Relaxed point defects in CaBi2O5 (Pbca)

Each is one defect in a periodic cell, named by the atoms that it adds and removes. Nearby atoms may have rearranged, and its site needn't be the most stable one. Unless it was free, the lattice is the bulk crystal's, which may come from another functional.

Pb in place of one Bi atom (Bi31Ca16O80Pb, atomic moments summing to 0.9 μB), relaxed in r2SCAN:
128
Lattice="-11.2811 0 0 -5.6406 0 10.5707 0 16.4863 0" pbc="T T T"
O -4.424 10.857 0.015
O -7.236 0.592 0.228
O -6.92 8.777 0.195
O -1.159 8.956 0.243
O -1.703 0.72 0.291
O -7.165 5.872 0.269
O -1.627 5.93 0.312
O -1.116 14.217 0.341
O -6.589 14.102 0.415
Bi -11.615 7.185 1.297
Bi -5.943 7.2 1.281
Bi -8.069 15.351 1.286
Bi -2.494 15.413 1.28
Ca -11.182 1.486 1.536
Ca -5.512 1.469 1.511
Bi -8.633 4.248 1.525
Bi -2.99 4.251 1.536
Ca -8.593 9.676 1.485
Ca -3.008 9.673 1.464
Bi -11.116 12.425 1.507
Bi -5.409 12.419 1.57
O -8.977 13.59 1.989
O -3.408 13.597 1.993
O -10.696 5.44 2.087
O -5.024 5.464 2.112
O -7.045 2.989 2.347
O -7.026 11.202 2.326
O -1.441 11.202 2.339
O -1.412 3.002 2.383
O -9.619 16.344 2.416
O -10.132 8.143 2.52
O -3.986 16.359 2.486
O -4.512 8.158 2.592
O -1.692 8.144 2.731
O -7.308 8.138 2.782
O -12.455 16.366 2.79
O -6.804 16.352 2.793
O -9.866 2.999 2.886
O -4.235 2.993 2.884
O -9.886 11.212 2.894
O -4.244 11.217 2.978
O -7.875 5.429 3.183
O -2.227 5.433 3.197
O -11.825 13.629 3.199
O -6.198 13.618 3.266
Ca -8.347 1.476 3.724
Ca -2.717 1.484 3.746
Bi -11.45 4.25 3.744
Bi -5.815 4.244 3.727
Bi -8.289 12.463 3.722
Bi -2.605 12.456 3.743
Ca -11.435 9.688 3.777
Ca -5.791 9.681 3.841
Bi -10.925 15.402 3.946
Bi -8.788 7.178 3.99
Bi -3.151 7.173 3.993
Bi -5.298 15.401 3.996
O -9.494 14.215 4.844
O -3.871 14.216 4.874
O -10.133 0.698 4.953
O -4.517 0.712 4.993
O -10.098 5.932 4.97
O -4.432 5.91 4.999
O -9.646 8.917 5.046
O -4.002 8.9 5.085
O -12.847 2.236 5.545
O -13.032 7.562 5.516
O -12.649 10.612 5.481
O -7.24 2.227 5.563
O -7.439 7.515 5.589
O -7.004 10.553 5.571
O -12.185 15.651 5.629
O -6.572 15.667 5.662
Bi -11.504 1.063 6.538
Bi -5.894 1.068 6.576
Bi -13.844 9.332 6.58
Bi -8.257 9.3 6.605
Ca -5.535 6.836 6.779
Ca -11.185 6.856 6.772
Bi -11.182 12.305 6.841
Bi -5.527 12.267 6.822
Ca -14.182 15.067 6.753
Ca -8.546 15.065 6.753
Bi -14.247 4.048 6.851
Bi -8.612 4.055 6.856
O -10.648 2.85 7.331
O -5.028 2.852 7.35
O -14.771 11.09 7.362
O -9.163 11.05 7.466
O -12.66 5.297 7.694
O -7.009 5.293 7.73
O -7.101 13.531 7.71
O -12.735 13.573 7.717
O -10.049 0.135 7.797
O -4.416 0.131 7.818
O -15.316 8.384 7.846
O -9.665 8.362 7.861
O -12.863 0.133 7.988
O -7.238 0.126 8.042
O -12.517 8.403 7.971
O -6.85 8.378 8.03
O -15.562 13.535 8.069
O -9.907 13.555 8.125
O -15.466 5.293 8.169
O -9.846 5.301 8.176
O -12.013 11.123 8.421
O -13.479 2.835 8.506
O -7.829 2.85 8.498
O -6.284 11.095 8.486
Bi -11.438 4.037 9.012
Bi -5.78 4.048 9.014
Bi -13.987 12.298 8.994
Bi -8.34 12.325 9.017
Ca -8.376 6.843 9.108
Ca -13.967 6.868 9.115
Ca -5.705 15.046 9.057
Ca -11.372 15.073 9.074
Bi -14.311 1.024 9.265
Bi -8.709 1.075 9.273
Bi -5.388 9.322 9.272
Pb -11.073 9.405 9.307
O -14.917 15.549 10.125
O -9.442 15.718 10.217
O -15.626 2.167 10.317
O -10.039 2.273 10.268
O -15.896 7.518 10.284
O -15.383 10.554 10.293
O -10.096 7.711 10.433

One O vacancy (Bi32Ca16O79), relaxed in r2SCAN:
127
Lattice="11.2811 0 0 -5.6406 0 -10.5707 -11.2811 16.4863 0" pbc="T T T"
O -1.732 0.866 -10.208
O 3.832 0.844 -10.114
O -7.378 6.146 -10.117
O -1.735 6.187 -10.122
O -6.488 9.115 -10.128
O -0.802 9.16 -10.091
O -6.623 14.348 -10.098
O -12.293 14.367 -10.11
Bi -13.722 15.527 -9.254
Bi -5.886 7.211 -9.246
Bi -0.241 7.222 -9.232
Bi -8.076 15.45 -9.203
Ca -5.512 1.511 -8.999
Ca 0.126 1.511 -8.99
Bi -2.905 4.29 -8.982
Bi 2.74 4.268 -8.97
Ca -8.47 9.69 -9.036
Ca -2.814 9.707 -9.039
Bi -11.023 12.547 -8.998
Bi -5.532 12.473 -8.953
O -5.066 5.422 -8.508
O 0.576 5.413 -8.52
O -8.957 13.636 -8.5
O -3.356 13.776 -8.406
O -3.864 0.089 -8.203
O 4.292 3.034 -8.081
O -1.348 3.051 -8.102
O -4.351 8.147 -8.101
O 1.287 8.135 -8.076
O -7.029 11.165 -8.085
O -1.386 11.288 -8.09
O -9.6 16.383 -8.066
O -9.837 11.234 -7.759
O 1.475 3.036 -7.658
O -4.166 3.077 -7.68
O -7.168 8.132 -7.705
O -1.533 8.162 -7.707
O -4.156 11.253 -7.712
O -12.402 16.405 -7.703
O -6.765 16.36 -7.686
O -2.231 5.436 -7.287
O 3.398 5.415 -7.266
O -6.255 13.525 -7.263
O -11.744 13.633 -7.284
Bi -2.592 12.484 -6.895
Ca -2.708 1.539 -6.768
Ca 2.955 1.485 -6.765
Bi -5.724 4.286 -6.791
Bi -0.082 4.289 -6.803
Ca -5.631 9.713 -6.779
Ca 0.024 9.728 -6.782
Bi -8.254 12.466 -6.797
Bi -3.064 7.226 -6.559
Bi -5.22 15.416 -6.569
Bi 2.585 7.218 -6.548
Bi -10.92 15.452 -6.548
O -4.542 6.157 -5.67
O 1.089 6.168 -5.675
O -9.28 9.146 -5.685
O -3.673 9.123 -5.678
O 1.008 0.822 -5.634
O 6.676 0.946 -5.601
O -9.486 14.355 -5.627
O -1.005 10.369 -4.863
O -12.253 15.637 -4.908
O -1.658 2.139 -4.834
O 3.93 2.128 -4.831
O -7.486 7.369 -4.825
O -1.843 7.376 -4.845
O -6.595 10.336 -4.807
O -6.451 15.631 -4.78
Bi 5.419 1.031 -3.962
Bi -2.46 9.267 -3.964
Bi -0.23 1.014 -3.943
Bi -8.098 9.263 -3.945
Bi -2.914 3.932 -3.683
Bi 2.755 3.956 -3.713
Ca -5.532 6.733 -3.715
Ca 0.094 6.722 -3.722
Bi -5.477 12.18 -3.686
Bi 0.219 12.211 -3.697
Ca -8.421 15.003 -3.726
Ca -2.755 15.036 -3.603
O -3.298 11.075 -3.253
O 0.624 2.803 -3.211
O 6.23 2.81 -3.168
O -8.912 11.069 -3.221
O 1.282 0.07 -2.805
O 6.955 0.096 -2.756
O -1.359 5.185 -2.816
O 4.295 5.208 -2.804
O -3.988 8.331 -2.812
O 1.641 8.328 -2.822
O -6.996 13.438 -2.788
O -1.331 13.466 -2.815
O -4.156 13.48 -2.471
O 4.112 0.109 -2.43
O 9.773 0.075 -2.394
O -4.174 5.197 -2.393
O 1.463 5.205 -2.421
O -6.812 8.337 -2.401
O -1.175 8.33 -2.43
O -9.811 13.436 -2.388
O -2.208 2.791 -2.001
O 3.412 2.844 -1.996
O -6.093 11.073 -1.977
O -0.479 11.06 -2.009
Bi -0.064 3.951 -1.529
Bi 5.55 3.963 -1.498
Ca -2.715 6.727 -1.503
Ca 2.915 6.731 -1.512
Bi -8.271 12.205 -1.498
Bi -2.623 12.2 -1.55
Ca -5.634 15.006 -1.485
Ca 0.048 14.989 -1.451
Bi 2.605 1.034 -1.278
Bi -5.266 9.257 -1.268
Bi 0.353 9.252 -1.281
Bi 8.23 1.019 -1.232
O 1.134 2.104 -0.378
O -4.661 7.369 -0.378
O 0.958 7.35 -0.403
O -3.763 10.335 -0.431
O 1.851 10.312 -0.416
O -9.269 15.613 -0.423
O -3.658 15.59 -0.355
O 6.809 2.145 -0.323
